Relaxed structures: F-43m BeS(110) on P213 ZrOS(100)

6 cells of BeS(110) on 3 of ZrOS(100), with [1-1-2] along [010]; the film is strained by +1.6% and −4.2% in the plane and +1.1% along its normal. The learned potential PET-MAD placed the film on the substrate, for up to three pairs of terminations. DFT then relaxed up to 6 Å on each side of the interface, with the rest of the substrate held and the rest of the film rigid, and the same atoms of each slab alone.

The interface (66 Be, 42 O, 108 S and 42 Zr atoms), relaxed in r2SCAN+rVV10:
258
Lattice="5.708 0 0 0 17.1241 0 0 0 51.2" pbc="T T F"
S 2.578 2.355 6.511
S 2.578 8.063 6.511
S 2.578 13.771 6.511
O 5.412 3.293 6.669
O 5.412 9.001 6.669
O 5.412 14.709 6.669
Zr 1.189 4.28 7.354
Zr 1.189 9.988 7.354
Zr 1.189 15.696 7.354
Zr 4.662 1.896 7.903
Zr 4.662 7.604 7.903
Zr 4.662 13.312 7.903
O 0.548 0.471 8.174
O 0.548 6.179 8.174
O 0.548 11.887 8.174
S 3.433 5.222 8.425
S 3.433 10.93 8.425
S 3.433 16.638 8.425
O 3.439 2.306 9.523
S 0.511 3.268 9.513
O 3.439 8.014 9.523
S 0.511 8.976 9.513
O 3.439 13.722 9.523
S 0.511 14.684 9.513
Zr 1.829 0.99 9.808
Zr 1.829 6.698 9.808
Zr 1.829 12.406 9.808
Zr 3.849 3.899 10.785
Zr 3.849 9.607 10.785
Zr 3.849 15.315 10.785
O 2.299 5.192 11.189
O 2.299 10.9 11.189
O 2.299 16.608 11.189
S 5.26 0.463 11.263
S 5.26 6.171 11.263
S 5.26 11.879 11.263
S 2.381 2.381 12.231
S 2.381 8.089 12.231
S 2.381 13.797 12.231
O 5.168 3.394 12.299
O 5.168 9.102 12.299
O 5.168 14.81 12.299
Zr 1.022 4.686 12.781
Zr 1.022 10.394 12.781
Zr 1.022 16.102 12.781
Zr 4.686 1.832 13.59
Zr 4.686 7.54 13.59
Zr 4.686 13.248 13.59
O 0.54 0.54 14.072
S 3.327 5.235 14.14
O 0.54 6.248 14.072
S 3.327 10.943 14.14
O 0.54 11.956 14.072
S 3.327 16.651 14.14
S 0.473 3.327 15.085
S 0.473 9.035 15.085
S 0.473 14.743 15.085
O 3.394 2.314 15.153
O 3.394 8.022 15.153
O 3.394 13.73 15.153
Zr 1.832 1.022 15.635
Zr 1.832 6.73 15.635
Zr 1.832 12.438 15.635
Zr 3.876 3.876 16.444
Zr 3.876 9.584 16.444
Zr 3.876 15.292 16.444
O 2.314 5.168 16.926
O 2.314 10.876 16.926
O 2.314 16.584 16.926
S 5.235 0.473 16.994
S 5.235 6.181 16.994
S 5.235 11.889 16.994
S 2.381 2.381 17.939
S 2.381 8.089 17.939
S 2.381 13.797 17.939
O 5.168 3.394 18.006
O 5.168 9.102 18.006
O 5.168 14.81 18.006
Zr 1.022 4.686 18.489
Zr 1.022 10.394 18.489
Zr 1.022 16.102 18.489
Zr 4.686 1.832 19.298
Zr 4.686 7.54 19.298
Zr 4.686 13.248 19.298
O 0.54 0.54 19.78
S 3.327 5.235 19.848
O 0.54 6.248 19.78
S 3.327 10.943 19.848
O 0.54 11.956 19.78
S 3.327 16.651 19.848
O 3.36 2.233 20.849
S 0.442 3.286 20.776
S 0.449 9.045 20.794
S 0.497 14.729 20.839
O 3.399 8.063 20.882
O 3.456 13.722 20.996
Zr 1.827 0.903 21.338
Zr 1.837 6.774 21.322
Zr 1.851 12.457 21.299
Zr 3.703 3.859 22.043
Zr 3.915 9.582 22.312
Zr 4.059 15.187 22.395
O 2.143 5.119 22.504
S 5.105 6.114 22.542
O 2.216 10.84 22.483
O 2.426 16.453 22.701
S 5.376 0.329 22.811
S 5.273 11.906 22.78
O 4.933 3.311 23.543
S 2.153 2.303 23.565
S 2.416 7.986 23.648
O 5.403 8.886 23.755
S 2.413 13.776 23.923
Zr 0.838 4.539 24.045
Zr 1.133 10.311 24.142
O 5.311 14.73 24.083
Zr 1.171 16.143 24.268
Zr 4.774 7.232 24.835
S 3.469 10.471 25.002
Zr 4.571 12.854 25.121
S 3.156 5.067 25.218
O 0.558 6.121 25.194
Zr 4.101 2.54 25.256
S 3.426 0.054 25.524
O 0.39 11.688 25.712
O 0.147 3.232 25.884
S 0.636 0.387 27.089
S 0.774 9.059 27.115
Be 0.845 11.21 27.148
Be 0.755 2.586 27.156
S 4.638 14.629 27.231
Be 4.436 16.78 27.246
Be 2.82 5.256 27.276
S 2.745 3.151 27.444
S 2.788 12.04 27.362
S 4.522 6.439 27.469
Be 4.765 8.36 27.841
Be 2.87 13.932 27.825
S 1.715 6.139 28.944
Be 1.66 8.265 28.931
Be 1.584 16.94 28.929
S 3.567 0.381 29.037
S 5.535 3.3 29.015
S 5.592 11.861 29.001
Be 5.494 13.939 29.047
Be 3.638 2.482 29.133
Be 5.514 5.427 29.05
S 3.522 9.162 29.134
Be 3.632 11.257 29.084
S 1.645 14.819 29.097
S 0.713 0.469 30.747
Be 2.615 5.431 30.739
S 0.734 9 30.731
Be 0.717 2.588 30.761
S 2.652 3.303 30.793
S 4.545 6.168 30.776
Be 4.508 8.287 30.807
Be 0.735 11.13 30.766
S 2.649 11.912 30.803
Be 2.611 14.018 30.814
S 4.545 14.708 30.766
Be 4.501 16.833 30.767
S 3.589 0.459 32.506
Be 3.563 2.581 32.506
S 5.492 3.313 32.506
Be 5.465 5.435 32.506
S 1.687 6.167 32.506
Be 1.66 8.289 32.506
S 3.589 9.021 32.506
Be 3.563 11.143 32.506
S 5.492 11.875 32.506
Be 5.465 13.997 32.506
S 1.687 14.729 32.506
Be 1.66 16.851 32.506
S 0.735 0.459 34.245
Be 0.709 2.581 34.245
S 2.638 3.313 34.245
Be 2.611 5.435 34.245
S 4.541 6.167 34.245
Be 4.514 8.289 34.245
S 0.735 9.021 34.245
Be 0.709 11.143 34.245
S 2.638 11.875 34.245
Be 2.611 13.997 34.245
S 4.541 14.729 34.245
Be 4.514 16.851 34.245
S 3.589 0.459 35.984
Be 3.563 2.581 35.984
S 5.492 3.313 35.984
Be 5.465 5.435 35.984
S 1.687 6.167 35.984
Be 1.66 8.289 35.984
S 3.589 9.021 35.984
Be 3.563 11.143 35.984
S 5.492 11.875 35.984
Be 5.465 13.997 35.984
S 1.687 14.729 35.984
Be 1.66 16.851 35.984
S 0.735 0.459 37.723
Be 0.709 2.581 37.724
S 2.638 3.313 37.723
Be 2.611 5.435 37.724
S 4.541 6.167 37.723
Be 4.514 8.289 37.724
S 0.735 9.021 37.723
Be 0.709 11.143 37.724
S 2.638 11.875 37.723
Be 2.611 13.997 37.724
S 4.541 14.729 37.723
Be 4.514 16.851 37.724
S 3.589 0.459 39.463
Be 3.563 2.581 39.463
S 5.492 3.313 39.463
Be 5.465 5.435 39.463
S 1.687 6.167 39.463
Be 1.66 8.289 39.463
S 3.589 9.021 39.463
Be 3.563 11.143 39.463
S 5.492 11.875 39.463
Be 5.465 13.997 39.463
S 1.687 14.729 39.463
Be 1.66 16.851 39.463
S 0.74 0.454 41.205
Be 0.712 2.576 41.171
S 2.643 3.308 41.205
Be 2.615 5.43 41.171
S 4.545 6.162 41.205
Be 4.517 8.284 41.171
S 0.74 9.016 41.205
Be 0.712 11.138 41.171
S 2.643 11.87 41.205
Be 2.615 13.992 41.171
S 4.545 14.724 41.205
Be 4.517 16.846 41.171
S 3.586 0.458 42.913
S 5.489 3.312 42.913
S 1.683 6.166 42.913
S 3.586 9.02 42.913
S 5.489 11.874 42.913
S 1.683 14.728 42.913
Be 3.56 2.584 42.98
Be 5.463 5.438 42.98
Be 1.658 8.292 42.98
Be 3.56 11.146 42.98
Be 5.463 14 42.98
Be 1.658 16.854 42.98
Be 0.978 2.372 44.264
Be 2.881 5.226 44.264
Be 4.784 8.08 44.264
Be 0.978 10.934 44.264
Be 2.881 13.788 44.264
Be 4.784 16.642 44.264
S 0.792 0.421 44.761
S 2.694 3.275 44.761
S 4.597 6.129 44.761
S 0.792 8.983 44.761
S 2.694 11.837 44.761
S 4.597 14.691 44.761

The strained slab of F-43m BeS(110) alone (66 Be and 66 S atoms), relaxed in r2SCAN+rVV10:
132
Lattice="5.708 0 0 0 17.1241 0 0 0 30.72" pbc="T T F"
S 0.755 0.32 6.574
S 2.658 3.175 6.574
S 4.56 6.029 6.574
S 0.755 8.882 6.574
S 2.657 11.736 6.574
S 4.56 14.59 6.574
Be 0.931 2.279 7.05
Be 4.737 16.549 7.05
Be 2.834 5.133 7.05
Be 4.736 7.987 7.05
Be 0.931 10.841 7.05
Be 2.833 13.695 7.05
S 3.555 0.351 8.424
Be 3.527 2.478 8.351
S 5.458 3.205 8.424
Be 5.43 5.332 8.351
S 1.652 6.059 8.424
Be 1.624 8.186 8.351
S 3.555 8.913 8.424
Be 3.527 11.04 8.351
S 5.457 11.767 8.424
Be 5.43 13.894 8.351
S 1.652 14.621 8.424
Be 1.625 16.748 8.351
S 0.707 0.343 10.139
S 2.61 3.197 10.139
S 4.512 6.051 10.139
S 0.707 8.905 10.139
S 2.61 11.759 10.139
S 4.512 14.613 10.139
Be 0.678 2.467 10.167
Be 2.581 5.321 10.167
Be 4.483 8.175 10.167
Be 0.678 11.029 10.167
Be 2.58 13.883 10.167
Be 4.483 16.738 10.167
S 3.554 0.351 11.882
Be 3.527 2.472 11.882
S 5.457 3.205 11.882
Be 5.43 5.326 11.882
S 1.651 6.059 11.882
Be 1.625 8.18 11.882
S 3.554 8.913 11.882
Be 3.527 11.034 11.882
S 5.457 11.767 11.882
Be 5.43 13.888 11.882
S 1.651 14.621 11.882
Be 1.625 16.742 11.882
S 0.7 0.351 13.621
Be 0.673 2.472 13.621
S 2.603 3.205 13.621
Be 2.576 5.326 13.621
S 4.505 6.059 13.621
Be 4.479 8.18 13.621
S 0.7 8.913 13.621
Be 0.673 11.034 13.621
S 2.603 11.767 13.621
Be 2.576 13.888 13.621
S 4.505 14.621 13.621
Be 4.479 16.742 13.621
S 3.554 0.351 15.36
Be 3.527 2.472 15.36
S 5.457 3.205 15.36
Be 5.43 5.326 15.36
S 1.651 6.059 15.36
Be 1.625 8.18 15.36
S 3.554 8.913 15.36
Be 3.527 11.034 15.36
S 5.457 11.767 15.36
Be 5.43 13.888 15.36
S 1.651 14.621 15.36
Be 1.625 16.742 15.36
S 0.7 0.351 17.099
Be 0.673 2.472 17.1
S 2.603 3.205 17.099
Be 2.576 5.326 17.1
S 4.505 6.059 17.099
Be 4.479 8.18 17.1
S 0.7 8.913 17.099
Be 0.673 11.034 17.1
S 2.603 11.767 17.099
Be 2.576 13.888 17.1
S 4.505 14.621 17.099
Be 4.479 16.742 17.1
S 3.554 0.351 18.838
Be 3.527 2.472 18.839
S 5.457 3.205 18.838
Be 5.43 5.326 18.839
S 1.651 6.059 18.838
Be 1.625 8.18 18.839
S 3.554 8.913 18.838
Be 3.527 11.034 18.839
S 5.457 11.767 18.838
Be 5.43 13.888 18.839
S 1.651 14.621 18.838
Be 1.625 16.742 18.839
Be 0.676 2.467 20.547
Be 2.579 5.321 20.547
Be 4.482 8.175 20.547
Be 0.676 11.029 20.547
Be 2.579 13.883 20.547
Be 4.482 16.737 20.547
S 0.704 0.345 20.581
S 2.607 3.199 20.581
S 4.51 6.053 20.581
S 0.704 8.907 20.581
S 2.607 11.761 20.581
S 4.51 14.616 20.581
S 3.551 0.349 22.289
S 5.453 3.204 22.289
S 1.648 6.058 22.289
S 3.551 8.912 22.289
S 5.453 11.765 22.289
S 1.648 14.62 22.289
Be 3.525 2.475 22.355
Be 5.428 5.329 22.355
Be 1.622 8.183 22.355
Be 3.525 11.037 22.355
Be 5.428 13.891 22.355
Be 1.622 16.745 22.355
Be 0.943 2.264 23.64
Be 2.845 5.118 23.64
Be 4.748 7.972 23.64
Be 0.943 10.826 23.64
Be 2.845 13.68 23.64
Be 4.748 16.534 23.64
S 0.756 0.312 24.137
S 2.659 3.166 24.137
S 4.562 6.02 24.137
S 0.756 8.874 24.137
S 2.659 11.728 24.137
S 4.562 14.582 24.137

The interface (66 Be, 42 O, 108 S and 42 Zr atoms), relaxed in r2SCAN+rVV10:
258
Lattice="5.708 0 0 0 17.1241 0 0 0 51.84" pbc="T T F"
O 0.837 0.576 6.819
O 0.837 6.284 6.819
O 0.837 11.992 6.819
S 3.427 5.129 6.917
S 3.427 10.837 6.917
S 3.427 16.545 6.917
Zr 4.854 1.415 6.987
Zr 4.854 7.123 6.987
Zr 4.854 12.831 6.987
S 0.43 3.29 7.924
S 0.43 8.998 7.924
S 0.43 14.706 7.924
O 3.295 2.33 7.968
O 3.295 8.038 7.968
O 3.295 13.746 7.968
Zr 1.885 0.961 8.457
Zr 1.885 6.669 8.457
Zr 1.885 12.377 8.457
Zr 3.895 3.849 9.232
Zr 3.895 9.557 9.232
Zr 3.895 15.265 9.232
S 5.213 0.503 9.681
S 5.213 6.211 9.681
S 5.213 11.919 9.681
O 2.337 5.128 9.757
O 2.337 10.837 9.757
O 2.337 16.545 9.757
S 2.393 2.365 10.777
O 5.17 3.416 10.826
S 2.393 8.073 10.777
O 5.17 9.124 10.826
S 2.393 13.781 10.777
O 5.17 14.832 10.826
Zr 1.05 4.66 11.295
Zr 1.05 10.368 11.295
Zr 1.05 16.076 11.295
Zr 4.686 1.832 12.083
Zr 4.686 7.54 12.083
Zr 4.686 13.248 12.083
O 0.54 0.54 12.566
S 3.327 5.235 12.633
O 0.54 6.248 12.566
S 3.327 10.943 12.633
O 0.54 11.956 12.566
S 3.327 16.651 12.633
O 3.394 2.314 13.646
S 0.473 3.327 13.578
O 3.394 8.022 13.646
S 0.473 9.035 13.578
O 3.394 13.73 13.646
S 0.473 14.743 13.578
Zr 1.832 1.022 14.128
Zr 1.832 6.73 14.128
Zr 1.832 12.438 14.128
Zr 3.876 3.876 14.937
Zr 3.876 9.584 14.937
Zr 3.876 15.292 14.937
O 2.314 5.168 15.419
O 2.314 10.876 15.419
O 2.314 16.584 15.419
S 5.235 0.473 15.487
S 5.235 6.181 15.487
S 5.235 11.889 15.487
S 2.381 2.381 16.433
S 2.381 8.089 16.433
S 2.381 13.797 16.433
O 5.168 3.394 16.5
O 5.168 9.102 16.5
O 5.168 14.81 16.5
Zr 1.022 4.686 16.982
Zr 1.022 10.394 16.982
Zr 1.022 16.102 16.982
Zr 4.686 1.832 17.791
Zr 4.686 7.54 17.791
Zr 4.686 13.248 17.791
O 0.54 0.54 18.273
S 3.327 5.235 18.341
O 0.54 6.248 18.273
S 3.327 10.943 18.341
O 0.54 11.956 18.273
S 3.327 16.651 18.341
S 0.473 3.327 19.287
S 0.473 9.035 19.287
S 0.473 14.743 19.287
O 3.394 2.314 19.354
O 3.394 8.022 19.354
O 3.394 13.73 19.354
Zr 1.832 1.022 19.836
Zr 1.832 6.73 19.836
Zr 1.832 12.438 19.836
Zr 3.904 9.57 20.646
Zr 3.883 15.29 20.649
Zr 3.871 3.878 20.663
O 2.292 5.162 21.143
O 2.323 10.843 21.056
S 5.242 11.861 21.129
O 2.306 16.576 21.118
S 5.224 0.466 21.181
S 5.243 6.196 21.261
S 2.326 2.385 22.124
S 2.352 13.78 22.103
O 5.134 3.431 22.245
S 2.41 8.072 22.194
O 5.21 9.066 22.205
O 5.165 14.809 22.253
Zr 1.067 10.384 22.62
Zr 1.024 16.097 22.662
Zr 1.022 4.696 22.766
Zr 4.721 13.149 23.426
Zr 4.579 1.842 23.516
Zr 4.707 7.579 23.54
S 3.373 10.845 23.894
O 0.573 11.889 23.924
O 0.346 0.421 24.007
S 3.288 5.322 24.111
O 0.494 6.284 24.133
S 3.17 16.557 24.102
O 3.466 13.668 24.856
O 3.316 2.197 24.974
S 0.493 3.244 25.012
S 0.665 9.144 24.989
Zr 2.09 12.481 25.238
S 0.455 14.481 25.197
Zr 1.783 1.069 25.266
Zr 1.954 6.916 25.434
O 3.671 7.993 25.417
Be 4.669 8.854 26.261
S 4.196 10.771 27.256
Be 0.472 14.481 27.288
S 2.285 5.036 27.534
S 0.354 7.613 27.536
S 0.552 16.629 27.484
S 4.194 2.144 27.605
S 2.233 13.401 27.68
Be 4.446 0.208 27.997
Be 2.484 3.07 27.986
Be 0.479 5.715 28.05
Be 2.528 11.411 28.092
Be 5.066 11.393 29.134
S 5.15 13.559 29.156
Be 1.354 0.023 29.326
S 3.234 7.811 29.28
Be 1.309 8.402 29.298
S 1.242 10.539 29.324
Be 3.239 14.202 29.335
S 3.259 16.34 29.318
S 1.312 2.144 29.366
Be 5.058 2.793 29.382
S 5.035 4.883 29.426
Be 3.159 5.793 29.357
Be 4.094 8.507 31
S 4.16 10.667 30.984
S 2.257 13.485 31.048
Be 0.32 14.206 30.983
S 0.383 16.353 31.029
S 4.147 2.055 31.098
Be 2.239 2.847 31.111
S 2.239 4.944 31.07
Be 0.317 5.688 31.109
S 0.329 7.78 31.061
Be 2.22 11.345 31.058
Be 4.157 17.066 31.087
S 1.297 2.075 32.788
Be 5.076 2.808 32.788
S 5.103 4.929 32.788
Be 3.173 5.662 32.788
S 3.2 7.783 32.788
Be 1.271 8.516 32.788
S 1.297 10.637 32.788
Be 5.076 11.37 32.788
S 5.103 13.491 32.788
Be 3.173 14.224 32.788
S 3.2 16.345 32.788
Be 1.271 17.078 32.788
S 4.151 2.075 34.527
Be 2.222 2.808 34.527
S 2.249 4.929 34.527
Be 0.319 5.662 34.527
S 0.346 7.783 34.527
Be 4.125 8.516 34.527
S 4.151 10.637 34.527
Be 2.222 11.37 34.527
S 2.249 13.491 34.527
Be 0.319 14.224 34.527
S 0.346 16.345 34.527
Be 4.125 17.078 34.527
S 1.297 2.075 36.266
Be 5.076 2.808 36.267
S 5.103 4.929 36.266
Be 3.173 5.662 36.267
S 3.2 7.783 36.266
Be 1.271 8.516 36.267
S 1.297 10.637 36.266
Be 5.076 11.37 36.267
S 5.103 13.491 36.266
Be 3.173 14.224 36.267
S 3.2 16.345 36.266
Be 1.271 17.078 36.267
S 4.151 2.075 38.005
Be 2.222 2.808 38.006
S 2.249 4.929 38.005
Be 0.319 5.662 38.006
S 0.346 7.783 38.005
Be 4.125 8.516 38.006
S 4.151 10.637 38.005
Be 2.222 11.37 38.006
S 2.249 13.491 38.005
Be 0.319 14.224 38.006
S 0.346 16.345 38.005
Be 4.125 17.078 38.006
S 1.297 2.075 39.745
Be 5.076 2.808 39.745
S 5.103 4.929 39.745
Be 3.173 5.662 39.745
S 3.2 7.783 39.745
Be 1.271 8.516 39.745
S 1.297 10.637 39.745
Be 5.076 11.37 39.745
S 5.103 13.491 39.745
Be 3.173 14.224 39.745
S 3.2 16.345 39.745
Be 1.271 17.078 39.745
S 4.156 2.081 41.487
Be 2.225 2.813 41.453
S 2.253 4.935 41.487
Be 0.323 5.667 41.453
S 0.351 7.789 41.487
Be 4.128 8.521 41.453
S 4.156 10.643 41.487
Be 2.225 11.375 41.453
S 2.253 13.497 41.487
Be 0.323 14.229 41.453
S 0.351 16.351 41.487
Be 4.128 17.083 41.453
S 1.294 2.076 43.195
S 5.099 4.931 43.195
S 3.197 7.785 43.195
S 1.294 10.639 43.195
S 5.099 13.493 43.195
S 3.197 16.347 43.195
Be 5.074 2.805 43.262
Be 3.171 5.659 43.262
Be 1.268 8.513 43.262
Be 5.074 11.367 43.262
Be 3.171 14.221 43.262
Be 1.268 17.075 43.262
Be 4.394 0.162 44.547
Be 2.492 3.016 44.547
Be 0.589 5.87 44.547
Be 4.394 8.724 44.547
Be 2.492 11.578 44.547
Be 0.589 14.432 44.547
S 4.208 2.114 45.043
S 2.305 4.968 45.043
S 0.402 7.822 45.043
S 4.208 10.676 45.043
S 2.305 13.53 45.043
S 0.402 16.384 45.043

The interface (66 Be, 42 O, 108 S and 42 Zr atoms), relaxed in r2SCAN+rVV10:
258
Lattice="5.708 0 0 0 17.1241 0 0 0 53.76" pbc="T T F"
S 5.55 0.614 7.3
S 5.55 6.322 7.3
S 5.55 12.03 7.3
O 5.296 3.346 8.318
O 5.296 9.054 8.318
O 5.296 14.762 8.318
Zr 0.767 4.808 8.851
Zr 0.767 10.515 8.851
Zr 0.767 16.224 8.851
Zr 4.797 1.88 9.478
Zr 4.797 7.588 9.478
Zr 4.797 13.296 9.478
S 3.228 5.301 9.832
S 3.228 11.009 9.832
S 3.228 16.717 9.832
O 0.475 0.588 10.207
O 0.475 6.296 10.207
O 0.475 12.004 10.207
O 3.336 2.386 10.95
O 3.336 8.094 10.95
O 3.336 13.802 10.95
S 0.463 3.357 11.111
S 0.463 9.065 11.111
S 0.463 14.773 11.111
Zr 1.879 1.055 11.603
Zr 1.879 6.763 11.603
Zr 1.879 12.471 11.603
Zr 3.884 3.859 12.344
Zr 3.884 9.567 12.344
Zr 3.884 15.275 12.344
O 2.33 5.158 12.827
O 2.33 10.866 12.827
O 2.33 16.574 12.827
S 5.209 0.477 12.944
S 5.209 6.185 12.944
S 5.209 11.893 12.944
S 2.381 2.381 13.861
O 5.168 3.394 13.928
S 2.381 8.089 13.861
O 5.168 9.102 13.928
S 2.381 13.797 13.861
O 5.168 14.81 13.928
Zr 1.022 4.686 14.41
Zr 1.022 10.394 14.41
Zr 1.022 16.102 14.41
Zr 4.686 1.832 15.219
Zr 4.686 7.54 15.219
Zr 4.686 13.248 15.219
O 0.54 0.54 15.702
O 0.54 6.248 15.702
O 0.54 11.956 15.702
S 3.327 5.235 15.769
S 3.327 10.943 15.769
S 3.327 16.651 15.769
S 0.473 3.327 16.715
S 0.473 9.035 16.715
S 0.473 14.743 16.715
O 3.394 2.314 16.782
O 3.394 8.022 16.782
O 3.394 13.73 16.782
Zr 1.832 1.022 17.264
Zr 1.832 6.73 17.264
Zr 1.832 12.438 17.264
Zr 3.876 3.876 18.073
Zr 3.876 9.584 18.073
Zr 3.876 15.292 18.073
S 5.235 0.473 18.623
O 2.314 5.168 18.556
S 5.235 6.181 18.623
O 2.314 10.876 18.556
S 5.235 11.889 18.623
O 2.314 16.584 18.556
S 2.381 2.381 19.569
O 5.168 3.394 19.636
S 2.381 8.089 19.569
O 5.168 9.102 19.636
S 2.381 13.797 19.569
O 5.168 14.81 19.636
Zr 1.022 4.686 20.118
Zr 1.022 10.394 20.118
Zr 1.022 16.102 20.118
Zr 4.686 1.832 20.927
Zr 4.686 7.54 20.927
Zr 4.686 13.248 20.927
O 0.54 0.54 21.41
O 0.54 6.248 21.41
O 0.54 11.956 21.41
S 3.327 5.235 21.477
S 3.327 10.943 21.477
S 3.327 16.651 21.477
S 0.53 14.757 22.344
O 3.272 8.026 22.414
O 3.433 2.319 22.539
S 0.462 3.329 22.457
S 0.417 9.04 22.473
O 3.409 13.794 22.482
Zr 1.861 12.5 22.943
Zr 1.871 0.989 23.033
Zr 1.789 6.661 22.962
Zr 3.709 9.555 23.67
Zr 4.012 15.346 23.784
Zr 3.881 3.897 23.884
S 5.087 11.868 24.075
S 5.051 6.367 24.155
O 2.272 10.892 24.239
O 2.233 5.193 24.358
O 2.42 16.507 24.357
S 5.41 0.559 24.62
O 5.592 14.686 25.025
S 2.472 2.207 25.194
S 2.634 13.783 25.34
S 2.09 7.995 25.382
O 4.692 9.257 25.418
O 5.313 3.785 25.549
Zr 0.764 10.375 25.549
Zr 0.804 5.443 25.902
Zr 1.133 16.069 26.006
Zr 4.973 13.289 26.358
O 0.804 12.05 26.525
Zr 0.433 2.338 26.794
Zr 4.174 8.113 27.055
O 1.05 0.524 27.391
S 2.215 4.08 27.429
O 5.114 6.411 27.353
S 4.584 15.509 27.427
S 0.337 9.462 27.818
Be 1.647 0.228 28.87
S 3.519 1.141 28.918
Be 5.537 5.95 28.852
S 5.256 3.82 28.956
S 1.751 6.799 29.018
S 5.143 12.601 29.032
S 1.606 15.24 28.955
Be 3.301 3.169 29.117
S 3.285 9.62 29.084
Be 5.319 14.763 29.176
Be 1.442 8.781 29.351
Be 3.484 11.629 29.457
Be 4.349 0.448 30.702
S 0.615 1.056 30.678
Be 0.509 3.156 30.747
S 4.478 6.744 30.674
Be 2.458 14.675 30.746
S 2.42 3.946 30.811
Be 2.524 6.042 30.762
Be 4.321 8.84 30.832
Be 0.444 11.775 30.788
S 2.357 12.511 30.832
S 4.354 15.437 30.844
S 0.483 9.665 30.923
Be 1.484 0.377 32.472
S 3.419 1.105 32.501
Be 3.367 3.204 32.524
S 5.3 3.93 32.493
Be 5.32 6.048 32.492
S 1.542 6.789 32.502
S 3.377 9.633 32.523
Be 3.349 11.759 32.55
S 5.261 12.524 32.517
Be 5.279 14.668 32.525
S 1.505 15.366 32.505
Be 1.464 8.89 32.579
Be 4.324 0.36 34.25
S 0.545 1.092 34.249
Be 0.518 3.214 34.25
S 2.448 3.946 34.249
Be 2.421 6.068 34.25
S 4.35 6.8 34.249
Be 4.324 8.922 34.25
S 0.545 9.654 34.249
Be 0.518 11.776 34.25
S 2.448 12.508 34.249
Be 2.421 14.63 34.25
S 4.35 15.362 34.249
Be 1.47 0.36 35.989
S 3.399 1.092 35.989
Be 3.372 3.214 35.989
S 5.302 3.946 35.989
Be 5.275 6.068 35.989
S 1.496 6.8 35.989
Be 1.47 8.922 35.989
S 3.399 9.654 35.989
Be 3.372 11.776 35.989
S 5.302 12.508 35.989
Be 5.275 14.63 35.989
S 1.496 15.362 35.989
Be 4.324 0.36 37.728
S 0.545 1.092 37.728
Be 0.518 3.214 37.728
S 2.448 3.946 37.728
Be 2.421 6.068 37.728
S 4.35 6.8 37.728
Be 4.324 8.922 37.728
S 0.545 9.654 37.728
Be 0.518 11.776 37.728
S 2.448 12.508 37.728
Be 2.421 14.63 37.728
S 4.35 15.362 37.728
Be 1.47 0.36 39.467
S 3.399 1.092 39.467
Be 3.372 3.214 39.467
S 5.302 3.946 39.467
Be 5.275 6.068 39.467
S 1.496 6.8 39.467
Be 1.47 8.922 39.467
S 3.399 9.654 39.467
Be 3.372 11.776 39.467
S 5.302 12.508 39.467
Be 5.275 14.63 39.467
S 1.496 15.362 39.467
Be 4.324 0.36 41.206
S 0.545 1.092 41.206
Be 0.518 3.214 41.206
S 2.448 3.946 41.206
Be 2.421 6.068 41.206
S 4.35 6.8 41.206
Be 4.324 8.922 41.206
S 0.545 9.654 41.206
Be 0.518 11.776 41.206
S 2.448 12.508 41.206
Be 2.421 14.63 41.206
S 4.35 15.362 41.206
Be 1.473 0.354 42.915
S 3.404 1.087 42.949
Be 3.376 3.208 42.915
S 5.306 3.941 42.949
Be 5.278 6.062 42.915
S 1.501 6.795 42.949
Be 1.473 8.916 42.915
S 3.404 9.649 42.949
Be 3.376 11.77 42.915
S 5.306 12.503 42.949
Be 5.278 14.624 42.915
S 1.501 15.357 42.949
Be 4.321 0.362 44.723
S 0.542 1.091 44.657
Be 0.516 3.216 44.723
S 2.445 3.945 44.657
Be 2.419 6.07 44.723
S 4.347 6.799 44.657
Be 4.321 8.924 44.723
S 0.542 9.653 44.657
Be 0.516 11.778 44.723
S 2.445 12.507 44.657
Be 2.419 14.632 44.723
S 4.347 15.361 44.657
Be 1.739 0.151 46.008
Be 3.642 3.005 46.008
Be 5.545 5.859 46.008
Be 1.739 8.713 46.008
Be 3.642 11.567 46.008
Be 5.545 14.421 46.008
S 3.455 1.054 46.505
S 5.358 3.908 46.505
S 1.553 6.762 46.505
S 3.455 9.616 46.505
S 5.358 12.47 46.505
S 1.553 15.324 46.505
